Relaxed crystal structures

TaTe3 (Cmcm), relaxed in rev-vdW-DF2:
{"group": "Cmcm", "cell": {"a": 3.622, "b": 13.408, "c": 8.751}, "sites": [["Ta", "4c", 0, 0.2355, 0.25], ["Te", "4c", 0, 0.5762, 0.25], ["Te", "8f", 0, 0.1481, 0.5658]]}

Pt2Te3 (R-3m), relaxed in LDA:
{"group": "R-3m", "cell": {"a": 3.986, "c": 49.979}, "sites": [["Pt", "6c", 0, 0, 0.0512], ["Pt", "6c", 0, 0, 0.1525], ["Te", "6c", 0, 0, 0.2547], ["Te", "6c", 0, 0, 0.3578], ["Te", "6c", 0, 0, 0.4618]]}

Sr3Ir (Pnma), relaxed in rev-vdW-DF2:
{"group": "Pnma", "cell": {"a": 8.04, "b": 9.928, "c": 6.866}, "sites": [["Sr", "4c", 0.0438, 0.25, 0.8559], ["Sr", "8d", 0.1671, 0.0683, 0.3365], ["Ir", "4c", 0.8778, 0.25, 0.4565]]}
